Relaxed surfaces of AgSc5In2 (Cmmm)

Miller indices refer to the conventional cell with roughly a = 9.2 Å, b = 8.2 Å, c = 4.6 Å. A slab's termination, or an adsorbate's site, needn't be the most stable one. Unless it was free, the lattice is the bulk crystal's, which may come from another functional.

A (100) slab (4 Ag, 8 In and 20 Sc atoms, net moment 0.3 μB), relaxed in r2SCAN with the first 16 atoms held:
32
Lattice="4.679 0 0 0 8.0059 0 0 0 32.0203" pbc="T T F"
Ag 0 0 12.259
Sc 2.34 1.761 12.259
Sc 0 4.003 12.259
Sc 2.34 6.245 12.259
In 2.34 4.003 14.374
Sc 0 2.001 14.663
Sc 0 6.004 14.663
In 2.34 0 14.952
Sc 0 0 17.068
Sc 2.34 2.242 17.068
Ag 0 4.003 17.068
Sc 2.34 5.764 17.068
In 2.34 0 19.183
Sc 0 2.001 19.472
Sc 0 6.004 19.472
In 2.34 4.003 19.761
Sc 0 0 7.365
Sc 2.34 2.314 7.567
Sc 2.34 5.692 7.567
Ag 0 4.003 7.952
In 2.34 0 9.478
Sc 0 1.874 9.887
Sc 0 6.132 9.887
In 2.34 4.003 10.144
Sc 2.34 1.741 21.865
Sc 2.34 6.265 21.865
Sc 0 4.003 21.984
Ag 0 0 22.273
In 2.34 4.003 24.019
In 2.34 0 24.409
Sc 0 1.994 24.385
Sc 0 6.012 24.385

A (221) slab (8 Ag, 16 In and 40 Sc atoms), relaxed in r2SCAN with the first 32 atoms held:
64
Lattice="12.3154 0 0 -5.2045 11.3803 0 0 0 22.921" pbc="T T F"
Sc 5.525 2.536 10.021
In -1.778 5.039 10.021
Sc 2.922 8.226 10.021
In -4.38 10.729 10.021
Ag 2.602 2.438 10.175
Sc 8.76 2.438 10.175
Sc 1.301 5.283 10.175
Sc 7.459 5.283 10.175
Ag 0 8.128 10.175
Sc 6.158 8.128 10.175
Sc -1.301 10.973 10.175
Sc 4.857 10.973 10.175
Sc -0.32 2.341 10.33
In 4.38 5.528 10.33
Sc -2.922 8.031 10.33
In 1.778 11.218 10.33
Sc 1.969 0.91 12.591
In 6.982 3.413 12.591
Sc -0.633 6.6 12.591
In 4.38 9.103 12.591
Sc 5.204 0.812 12.746
Ag 11.362 0.812 12.746
Sc 3.903 3.657 12.746
Sc 10.061 3.657 12.746
Sc 2.602 6.502 12.746
Ag 8.76 6.502 12.746
Sc 1.301 9.347 12.746
Sc 7.459 9.347 12.746
Sc 8.44 0.715 12.9
In 0.825 3.902 12.9
Sc 5.837 6.405 12.9
In -1.778 9.592 12.9
In 4.325 0.928 7.448
In 1.723 6.618 7.448
Sc 9.059 4.289 7.516
Sc 6.457 9.979 7.516
Sc 7.381 1.21 7.633
Sc -0.056 4.044 7.552
Sc 4.778 6.9 7.633
Sc -2.659 9.734 7.552
In 10.466 1.521 7.687
Sc 3.263 3.932 7.739
In 7.864 7.211 7.687
Sc 0.661 9.622 7.739
Sc 1.335 1.243 7.779
Sc -1.268 6.934 7.779
Ag 6.223 4.238 7.888
Ag 3.621 9.928 7.888
Ag 5.139 4.703 15.033
Ag 2.537 10.393 15.033
Sc 0.314 2.007 15.142
Sc -2.288 7.697 15.142
In 3.498 1.73 15.234
Sc 8.099 5.009 15.182
In 0.896 7.42 15.234
Sc 5.497 10.699 15.182
Sc 6.584 2.041 15.288
Sc 3.982 7.731 15.288
Sc 2.303 4.651 15.405
Sc -0.897 4.897 15.369
Sc -0.299 10.342 15.405
Sc -3.499 10.587 15.369
In 9.639 2.322 15.473
In 7.037 8.012 15.473

A (110) slab (4 Ag, 8 In and 20 Sc atoms), relaxed in r2SCAN with the first 16 atoms held:
32
Lattice="4.679 0 0 0 12.5139 0 0 0 25.8529" pbc="T T F"
Sc 0 2.561 10.527
Sc 0 5.689 10.527
Sc 0 8.818 10.527
Sc 0 11.946 10.527
In 2.34 0.935 11.88
In 2.34 7.192 11.88
Sc 2.34 3.995 12.25
Sc 2.34 10.252 12.25
Sc 0 1.993 13.603
Ag 0 5.122 13.603
Sc 0 8.25 13.603
Ag 0 11.379 13.603
Sc 2.34 6.248 14.957
Sc 2.34 12.505 14.957
In 2.34 3.052 15.326
In 2.34 9.309 15.326
Sc 0 3.066 7.494
Sc 0 9.323 7.494
Ag 0 6.115 7.797
Ag 0 12.372 7.797
Sc 2.34 1.116 8.802
Sc 2.34 7.373 8.802
In 2.34 4.167 9.041
In 2.34 10.424 9.041
Sc 0 4.571 16.594
Sc 0 10.828 16.594
Sc 0 1.476 16.837
Sc 0 7.733 16.837
In 2.34 6.154 17.961
In 2.34 12.411 17.961
Sc 2.34 3.111 18.337
Sc 2.34 9.368 18.337
